Relaxed surfaces of HfZrC (Imma)

Miller indices refer to the conventional cell with roughly a = 6.6 Å, b = 6.6 Å, c = 9.3 Å. A slab's termination, or an adsorbate's site, needn't be the most stable one. Unless it was free, the lattice is the bulk crystal's, which may come from another functional.

A (001) slab (12 C, 12 Hf and 12 Zr atoms), relaxed in r2SCAN with the first 12 atoms held:
36
Lattice="6.5775 0 0 0 6.623 0 0 0 26.789" pbc="T T F"
C 3.289 0 12.203
Zr 1.71 1.656 12.237
Zr 4.868 1.656 12.237
C 3.289 3.311 12.203
Zr 1.71 4.967 12.17
Zr 4.868 4.967 12.17
Hf 3.289 0.098 14.457
C 1.644 1.656 14.538
C 4.933 1.656 14.538
Hf 3.289 3.214 14.457
Hf 0 0.098 14.619
Hf 0 3.214 14.619
C 0 0.019 7.531
C 0 3.292 7.531
Zr 1.556 4.967 7.637
Zr 5.021 4.967 7.637
Zr 1.535 1.656 7.685
Zr 5.042 1.656 7.685
Hf 0 3.394 9.832
Hf 0 6.541 9.832
Hf 3.289 3.412 9.931
C 1.637 4.967 9.885
C 4.941 4.967 9.885
Hf 3.289 6.523 9.931
Zr 1.568 1.656 16.856
Zr 5.009 1.656 16.856
C 0 3.322 16.862
Zr 1.599 4.967 16.878
Zr 4.979 4.967 16.878
C 0 6.612 16.862
Hf 0 3.426 19.074
Hf 3.289 3.464 19.093
Hf 0 6.508 19.074
Hf 3.289 6.471 19.093
C 1.658 4.967 19.271
C 4.92 4.967 19.271

A (110) slab (12 C, 12 Hf and 12 Zr atoms), relaxed in r2SCAN:
36
Lattice="6.6021 0 0 0.0036 6.6021 0 0 0 26.805" pbc="T T F"
C 3.284 0.036 7.544
C 3.286 3.304 7.52
Hf 1.781 1.678 7.712
Zr 4.82 1.679 7.682
Zr 1.709 4.969 7.663
Hf 4.808 4.968 7.703
Zr 3.257 3.375 9.89
Hf 6.577 3.449 9.944
C 1.627 4.986 9.909
C 4.91 4.986 9.917
Hf 3.259 6.548 9.867
Zr 6.579 6.574 9.931
C 6.558 0.043 12.229
C 6.559 3.349 12.226
Zr 1.55 5.004 12.186
Hf 5.018 5.005 12.166
Hf 1.493 1.688 12.307
Zr 4.972 1.688 12.284
Zr 6.537 0.122 14.521
Hf 6.539 3.245 14.498
Hf 3.252 0.167 14.639
C 1.597 1.709 14.579
C 4.893 1.709 14.576
Zr 3.253 3.3 14.619
C 3.233 0.058 16.888
Hf 1.697 1.726 16.861
Zr 4.822 1.726 16.874
C 3.235 3.377 16.896
Zr 1.625 5.009 16.915
Hf 4.798 5.009 16.938
Zr 3.218 3.459 19.142
Hf 6.529 3.533 19.093
Hf 3.219 6.558 19.103
Zr 6.531 6.572 19.123
C 1.554 5.037 19.285
C 4.888 5.037 19.261

A (011) slab (8 C, 8 Hf and 8 Zr atoms), relaxed in r2SCAN with the first 12 atoms held:
24
Lattice="6.5775 0 0 -3.2887 5.7246 0 0 0 24.4349" pbc="T T F"
Hf 3.289 1.804 10.149
Hf 0 1.937 10.055
Zr -1.579 4.816 10.162
Zr 1.579 4.816 10.162
C 3.289 0.022 11.532
Zr 1.71 0.953 12.902
Zr 4.868 0.953 12.902
Hf 0 3.965 12.916
Hf 3.289 3.832 13.01
C 3.289 1.938 14.234
C -1.644 4.8 14.234
C 1.644 4.8 14.234
Hf 0 0.141 7.549
Zr -1.559 2.823 7.501
Zr 1.559 2.823 7.501
Hf 3.289 0.001 7.624
C 1.646 0.968 8.836
C 4.931 0.968 8.836
C 0 3.828 8.824
Hf 3.289 0.04 15.45
Zr 1.712 2.932 15.61
Zr 4.865 2.932 15.61
Hf 3.289 5.65 15.562
C 3.289 3.862 16.653

A (101) slab (8 C, 8 Hf and 8 Zr atoms), relaxed in r2SCAN with the first 12 atoms held:
24
Lattice="6.6021 0 0 3.2801 5.7296 0 0 0 24.3769" pbc="T T F"
Hf 6.571 0.095 10.108
Hf 5.008 2.791 10.108
Zr 8.146 2.809 10.121
Zr 6.533 5.702 10.082
C 6.551 1.884 11.499
Hf 1.492 0.978 12.89
Zr 4.956 0.96 12.878
Hf 6.531 3.674 12.89
Zr 3.248 3.797 12.916
C 4.888 2.834 14.188
C 8.189 2.834 14.188
C 9.83 5.699 14.188
Hf 3.262 1.762 7.548
Zr 6.572 1.897 7.542
Zr 4.987 4.805 7.498
Hf 8.091 4.821 7.548
C 1.609 0.935 8.807
C 4.919 0.938 8.819
C 6.552 3.796 8.807
Zr 6.533 1.874 15.468
Hf 3.24 1.984 15.489
Zr 4.811 4.703 15.537
Hf 8.273 4.691 15.489
C 3.217 3.779 16.58
